Relaxed structures: Pnma YAlO3(100) on Fd-3m Lu2Sn2O7(110)

2 cells of YAlO3(100) on 1 of Lu2Sn2O7(110), with [010] along [1-10]; the film is strained by −0.9% and −1.6% in the plane and +1.2% along its normal. The learned potential PET-MAD placed the film on the substrate, for up to three pairs of terminations. DFT then relaxed up to 6 Å on each side of the interface, with the rest of the substrate held and the rest of the film rigid, and the same atoms of each slab alone.

The interface (28 Al, 20 Lu, 154 O, 20 Sn and 28 Y atoms), relaxed in r2SCAN+rVV10:
250
Lattice="7.2409 0 0 0 10.2401 0 0 0 51.2" pbc="T T F"
O 1.722 7.585 6.539
O 5.515 7.587 6.542
Sn 7.239 8.691 6.735
Lu 3.616 8.933 6.847
O 1.474 10.149 6.875
O 5.764 10.148 6.876
O 3.619 0.837 7.886
O 7.24 2.201 8.329
Sn 1.728 1.209 8.402
Sn 5.511 1.209 8.402
O 3.618 5.101 8.39
Lu 1.815 6.453 8.547
Lu 5.422 6.455 8.544
O 7.238 5.31 8.601
O 3.619 7.937 8.636
O 0 8.06 8.608
O 5.174 2.607 9.85
O 2.063 2.606 9.851
O 1.659 0.01 10.032
O 5.583 0.01 10.031
Sn 3.62 3.919 10.079
Lu -0.001 3.9 10.157
Sn 0 9.012 10.35
Lu 3.622 8.85 10.543
O 2.054 5.109 10.59
O 5.184 5.111 10.591
O 1.563 7.726 10.659
O 5.678 7.727 10.661
O 3.62 2.962 12.036
Lu 1.83 1.363 12.101
Lu 5.411 1.359 12.104
O -0.001 2.585 12.079
Sn 1.794 6.372 12.147
Sn 5.445 6.373 12.147
O 0 9.955 12.123
O 3.619 0.043 12.182
O 7.239 5.459 12.159
O 3.619 7.306 12.177
O 2.05 5.12 13.706
O 5.191 5.12 13.706
O 1.571 7.68 13.706
O 5.67 7.68 13.706
Lu 0 3.84 13.946
Sn 3.62 3.84 13.946
Sn 0 8.96 13.946
Lu 3.62 8.96 13.946
O 1.571 0 14.185
O 5.67 0 14.185
O 2.05 2.56 14.185
O 5.191 2.56 14.185
O 3.62 0.338 15.756
Sn 1.81 1.28 15.756
Sn 5.431 1.28 15.756
O 0 2.221 15.756
O 3.62 4.782 15.756
O 0 5.12 15.756
Lu 1.81 6.4 15.756
Lu 5.431 6.4 15.756
O 3.62 7.68 15.756
O 0 8.019 15.756
O 1.571 0 17.327
O 5.67 0 17.327
O 2.05 2.56 17.327
O 5.191 2.56 17.327
Lu 0 3.84 17.566
Sn 3.62 3.84 17.566
Sn 0 8.96 17.566
Lu 3.62 8.96 17.566
O 2.05 5.12 17.805
O 5.191 5.12 17.805
O 1.571 7.68 17.805
O 5.67 7.68 17.805
O 3.612 0.035 19.304
O 7.23 5.444 19.342
Sn 1.788 6.373 19.348
O 3.62 7.325 19.328
Lu 5.415 1.335 19.353
Lu 1.84 1.361 19.381
O 0.002 2.57 19.385
Sn 5.443 6.385 19.361
O 0 9.962 19.393
O 3.61 2.917 19.456
O 1.533 7.733 20.8
O 2.03 5.104 20.898
O 5.143 5.105 20.868
O 5.667 7.711 20.914
Lu 3.578 8.829 20.951
Sn 7.226 9.017 21.168
Lu 7.239 3.938 21.262
O 5.539 0.029 21.41
Sn 3.597 3.905 21.379
O 1.691 10.237 21.473
O 2.053 2.589 21.608
O 5.243 2.672 21.579
O 7.186 5.358 22.767
O 3.504 7.923 22.841
Lu 5.334 6.414 22.895
Lu 1.776 6.456 22.902
O 0.214 8.137 22.927
Sn 5.535 1.293 22.989
Sn 1.76 1.19 23.085
O 3.583 5.095 23.06
O 0.053 2.198 23.196
O 3.66 1.015 23.658
O 5.836 10.127 24.346
Lu 3.934 9.113 24.566
O 5.464 7.545 24.738
O 1.58 10.115 24.712
Sn 7.219 8.616 24.823
O 1.395 7.066 25.142
O 3.632 4.541 26.616
O 6.99 4.514 26.623
O 3.728 9.489 26.639
O 6.982 9.412 26.678
Y 1.67 5.509 26.83
Y 1.728 0.304 27.102
O 5.322 2.433 27.293
O 1.707 2.95 27.373
Al 3.58 3.021 27.587
Al 7.069 3.004 27.592
O 5.337 7.582 27.634
Y 5.314 5.404 27.72
Al 3.595 8.088 27.832
O 1.732 8.404 27.8
Y 5.334 0.317 27.891
Al 7.084 8.052 27.879
O 0.174 1.3 28.537
O 3.248 1.317 28.556
O 0.275 6.456 28.632
O 3.167 6.479 28.635
O 3.784 3.849 29.202
O 6.89 3.835 29.21
O 3.862 9.049 29.315
O 6.825 9.035 29.331
Y 1.715 2.738 29.862
Y 1.731 7.934 30.035
O 5.339 0.8 30.15
O 5.339 5.786 30.096
Al 3.503 5.407 30.216
Al 7.17 5.401 30.221
Al 3.545 0.333 30.301
Al 7.129 0.327 30.305
O 1.717 4.961 30.415
O 1.717 10.18 30.389
Y 5.334 2.992 30.634
Y 5.334 7.974 30.632
O 0.228 1.841 31.362
O 3.206 1.843 31.363
O 0.208 6.931 31.373
O 3.231 6.929 31.377
O 3.851 4.393 31.877
O 6.824 4.392 31.878
O 3.834 9.516 31.893
O 6.84 9.518 31.897
Y 1.715 0.373 32.668
Y 1.715 5.493 32.668
O 5.337 2.442 32.859
O 5.337 7.562 32.859
Al 3.527 2.868 32.976
Al 7.147 2.868 32.976
Al 3.527 7.988 32.976
Al 7.147 7.988 32.976
O 1.717 3.294 33.092
O 1.717 8.414 33.092
Y 5.338 0.244 33.281
Y 5.338 5.364 33.281
O 0.223 1.353 34.079
O 3.211 1.355 34.078
O 0.223 6.473 34.079
O 3.211 6.475 34.078
O 3.844 3.913 34.556
O 6.83 3.915 34.555
O 3.844 9.034 34.556
O 6.83 9.035 34.555
Y 1.718 2.802 35.356
Y 1.718 7.922 35.356
O 5.337 0.733 35.544
O 5.337 5.853 35.544
Al 3.527 0.307 35.66
Al 7.147 0.307 35.66
Al 3.527 5.427 35.66
Al 7.147 5.427 35.66
O 1.717 5.001 35.776
O 1.717 10.121 35.776
Y 5.336 2.933 35.967
Y 5.336 8.053 35.967
O 0.224 1.818 36.767
O 3.21 1.821 36.764
O 0.224 6.939 36.767
O 3.21 6.941 36.764
O 3.844 4.38 37.241
O 6.83 4.382 37.242
O 3.844 9.5 37.241
O 6.83 9.502 37.242
Y 1.715 0.373 38.039
Y 1.715 5.493 38.039
O 5.337 2.442 38.23
O 5.337 7.562 38.23
Al 3.527 2.868 38.347
Al 7.147 2.868 38.347
Al 3.527 7.988 38.347
Al 7.147 7.988 38.347
O 1.717 3.294 38.463
O 1.717 8.414 38.463
Y 5.338 0.244 38.652
Y 5.338 5.364 38.652
O 3.211 1.355 39.45
O 3.211 6.475 39.45
O 0.223 1.353 39.45
O 0.223 6.473 39.45
O 3.847 3.922 39.924
O 6.827 3.921 39.924
O 3.847 9.042 39.924
O 6.827 9.041 39.924
Y 1.717 2.81 40.7
Y 1.717 7.93 40.7
O 5.338 0.725 40.956
O 5.338 5.845 40.956
Al 3.514 0.301 41.052
Al 7.162 0.301 41.053
Al 3.514 5.421 41.052
Al 7.162 5.421 41.053
O 1.718 4.997 41.169
O 1.718 10.118 41.169
Y 5.337 2.983 41.37
Y 5.337 8.103 41.37
O 0.204 1.843 42.072
O 3.229 1.842 42.072
O 0.204 6.963 42.072
O 3.229 6.962 42.072
O 3.821 4.356 42.657
O 6.852 4.356 42.656
O 3.821 9.476 42.657
O 6.852 9.476 42.656
Y 1.718 0.333 43.526
Y 1.718 5.453 43.526
Al 3.44 2.738 43.644
Al 7.236 2.738 43.643
Al 3.44 7.858 43.644
Al 7.236 7.858 43.643
O 5.338 2.673 43.761
O 5.338 7.793 43.761
Y 5.337 0.407 44.028
O 1.718 3.291 43.95
Y 5.337 5.527 44.028
O 1.718 8.411 43.95
O 0.032 1.212 44.646
O 3.401 1.213 44.649
O 0.032 6.333 44.646
O 3.401 6.333 44.649

The strained slab of Pnma YAlO3(100) alone (28 Al, 84 O and 28 Y atoms), relaxed in r2SCAN+rVV10:
140
Lattice="7.2409 0 0 0 10.2401 0 0 0 32" pbc="T T F"
O 3.645 4.533 7.021
O 7.02 4.533 7.021
O 3.645 9.652 7.021
O 7.019 9.652 7.021
Y 1.712 0.225 7.629
Y 1.712 5.348 7.626
O 5.332 2.465 7.706
O 5.332 7.583 7.705
O 1.712 3.072 7.896
O 1.712 8.188 7.893
Al 3.612 3.015 8.018
Al 7.052 3.015 8.018
Al 3.613 8.134 8.018
Al 7.051 8.134 8.018
Y 5.332 0.304 8.125
Y 5.332 5.423 8.126
O 0.191 1.395 8.994
O 3.232 1.395 8.994
O 0.191 6.515 8.995
O 3.232 6.515 8.994
O 3.817 3.907 9.59
O 6.848 3.907 9.59
O 3.816 9.027 9.589
O 6.848 9.027 9.589
Y 1.712 2.77 10.282
Y 1.712 7.888 10.282
O 5.332 0.749 10.488
O 5.332 5.87 10.489
Al 3.537 0.329 10.61
Al 7.128 0.329 10.609
Al 3.537 5.449 10.61
Al 7.128 5.449 10.609
O 1.712 5.029 10.686
O 1.712 10.148 10.684
Y 5.332 2.939 10.965
Y 5.332 8.059 10.965
O 0.22 1.832 11.723
O 3.204 1.832 11.722
O 0.22 6.952 11.723
O 3.204 6.952 11.723
O 3.833 4.402 12.219
O 6.832 4.402 12.218
O 3.833 9.522 12.218
O 6.832 9.522 12.218
Y 1.711 0.385 13.004
Y 1.711 5.505 13.004
O 5.332 2.454 13.195
O 5.332 7.574 13.195
Al 3.522 2.88 13.311
Al 7.143 2.88 13.312
Al 3.522 8 13.311
Al 7.143 8 13.312
O 1.712 3.306 13.427
O 1.712 8.426 13.427
Y 5.334 0.256 13.616
Y 5.334 5.376 13.616
O 0.219 1.365 14.415
O 3.207 1.368 14.414
O 0.219 6.485 14.415
O 3.207 6.488 14.414
O 3.839 3.926 14.892
O 6.826 3.928 14.891
O 3.839 9.046 14.892
O 6.826 9.048 14.891
Y 1.713 2.814 15.691
Y 1.713 7.934 15.691
O 5.332 0.745 15.88
O 5.332 5.865 15.88
Al 3.522 0.319 15.996
Al 7.143 0.32 15.996
Al 3.522 5.439 15.996
Al 7.143 5.44 15.996
O 1.713 5.013 16.112
O 1.713 10.133 16.112
Y 5.331 2.946 16.303
Y 5.331 8.066 16.303
O 0.22 1.831 17.102
O 3.205 1.834 17.1
O 0.22 6.951 17.102
O 3.205 6.954 17.1
O 3.839 4.393 17.577
O 6.825 4.394 17.577
O 3.839 9.513 17.577
O 6.825 9.514 17.577
Y 1.711 0.385 18.375
Y 1.711 5.505 18.375
O 5.332 2.454 18.566
O 5.332 7.574 18.566
Al 3.522 2.88 18.682
Al 7.143 2.88 18.683
Al 3.522 8 18.682
Al 7.143 8 18.683
O 1.712 3.306 18.798
O 1.712 8.426 18.798
Y 5.334 0.256 18.987
Y 5.334 5.376 18.987
O 0.219 1.365 19.786
O 3.207 1.368 19.785
O 0.219 6.485 19.786
O 3.207 6.488 19.785
O 3.842 3.934 20.259
O 6.822 3.933 20.259
O 3.842 9.054 20.259
O 6.822 9.053 20.259
Y 1.712 2.823 21.036
Y 1.712 7.943 21.036
O 5.333 0.737 21.292
O 5.333 5.857 21.292
Al 3.509 0.313 21.387
Al 7.157 0.313 21.388
Al 3.509 5.433 21.387
Al 7.157 5.433 21.388
O 1.713 5.01 21.505
O 1.713 10.13 21.505
Y 5.332 2.995 21.706
Y 5.332 8.115 21.706
O 0.2 1.855 22.407
O 3.224 1.855 22.408
O 0.2 6.976 22.407
O 3.224 6.975 22.408
O 3.817 4.368 22.992
O 6.848 4.369 22.992
O 3.817 9.488 22.992
O 6.848 9.489 22.992
Y 1.713 0.345 23.862
Y 1.713 5.465 23.862
Al 3.436 2.751 23.98
Al 7.232 2.751 23.979
Al 3.436 7.871 23.98
Al 7.232 7.871 23.979
O 5.333 2.685 24.097
O 5.333 7.806 24.097
O 1.713 3.303 24.286
O 1.713 8.423 24.286
Y 5.332 0.419 24.364
Y 5.332 5.539 24.364
O 0.027 1.225 24.981
O 3.396 1.225 24.985
O 0.027 6.345 24.981
O 3.396 6.345 24.985
